Relaxed structures from a DFT study of gaseous SnH2Ph; name: dihydrido(phenyl)tin

They can include metastable forms and fragments. An ion may have rearranged or come apart. Learned potentials proposed many of the starting structures.

The neutral form of SnH2Ph (6 C, 7 H and 1 Sn atoms, doublet), relaxed in ωB97X-D3(BJ):
14
pbc="F F F"
Sn 1.114 0.481 -2.613
H 0.358 1.884 -3.255
H 2.801 0.751 -2.427
C 1.03 -0.573 0.286
C 0.474 -0.858 1.535
C -0.856 -0.522 1.801
C -1.628 0.097 0.815
C -1.069 0.381 -0.433
C 0.269 0.058 -0.71
H 2.075 -0.839 0.094
H 1.081 -1.343 2.305
H -1.293 -0.746 2.779
H -2.67 0.36 1.019
H -1.686 0.87 -1.195

The cation of SnH2Ph (6 C, 7 H and 1 Sn atoms, charge +1, singlet), relaxed in ωB97X-D3(BJ):
14
pbc="F F F"
Sn 1.209 0.439 -2.436
H 0.416 0.071 -3.877
H 2.764 1.084 -2.528
C -0.99 -0.427 -0.584
C -1.594 -0.646 0.65
C -0.907 -0.329 1.827
C 0.385 0.207 1.786
C 1.002 0.431 0.559
C 0.313 0.113 -0.632
H -1.531 -0.677 -1.502
H -2.603 -1.063 0.699
H -1.387 -0.503 2.795
H 0.909 0.45 2.713
H 2.013 0.85 0.531

The anion of SnH2Ph (6 C, 7 H and 1 Sn atoms, charge -1, singlet), relaxed in ωB97X-D3(BJ):
14
pbc="F F F"
Sn 1.291 2.641 0.798
H -0.259 3.296 1.408
H 1.044 3.317 -0.842
C 0.325 -0.356 1.21
C -0.186 -1.623 0.908
C -0.62 -1.912 -0.39
C -0.535 -0.917 -1.368
C -0.03 0.349 -1.045
C 0.415 0.67 0.251
H 0.67 -0.16 2.234
H -0.242 -2.393 1.687
H -1.019 -2.903 -0.636
H -0.871 -1.127 -2.391
H 0.017 1.118 -1.824

The neutral form of SnHPh (6 C, 6 H and 1 Sn atoms, singlet), relaxed in ωB97X-D3(BJ):
13
pbc="F F F"
Sn 2.637 -1.801 0.286
H 2.468 -2.413 -1.367
C 0.076 -0.5 -1.016
C -1.059 0.312 -1.054
C -1.414 1.066 0.068
C -0.637 1.004 1.227
C 0.496 0.189 1.258
C 0.876 -0.577 0.139
H 0.347 -1.086 -1.9
H -1.669 0.361 -1.96
H -2.303 1.703 0.04
H -0.916 1.592 2.107
H 1.098 0.151 2.173

The cation of SnHPh (6 C, 6 H and 1 Sn atoms, charge +1, doublet), relaxed in ωB97X-D3(BJ):
13
pbc="F F F"
Sn 2.475 -1.804 0.023
H 2.716 -2.643 -1.463
C 0.027 -0.479 -1.024
C -1.095 0.348 -1.015
C -1.405 1.088 0.131
C -0.604 1.014 1.277
C 0.521 0.194 1.287
C 0.828 -0.548 0.133
H 0.265 -1.056 -1.925
H -1.729 0.415 -1.902
H -2.287 1.734 0.132
H -0.86 1.599 2.164
H 1.147 0.137 2.182

The anion of SnHPh (6 C, 6 H and 1 Sn atoms, charge -1, doublet), relaxed in ωB97X-D3(BJ):
13
pbc="F F F"
Sn 0.943 1.505 -2.756
H 1.3 -0.079 -3.525
C -0.141 1.334 0.204
C -0.56 0.783 1.419
C -0.559 -0.606 1.598
C -0.131 -1.421 0.543
C 0.287 -0.854 -0.665
C 0.297 0.541 -0.877
H -0.152 2.427 0.091
H -0.892 1.438 2.233
H -0.886 -1.046 2.546
H -0.124 -2.511 0.666
H 0.618 -1.511 -1.477
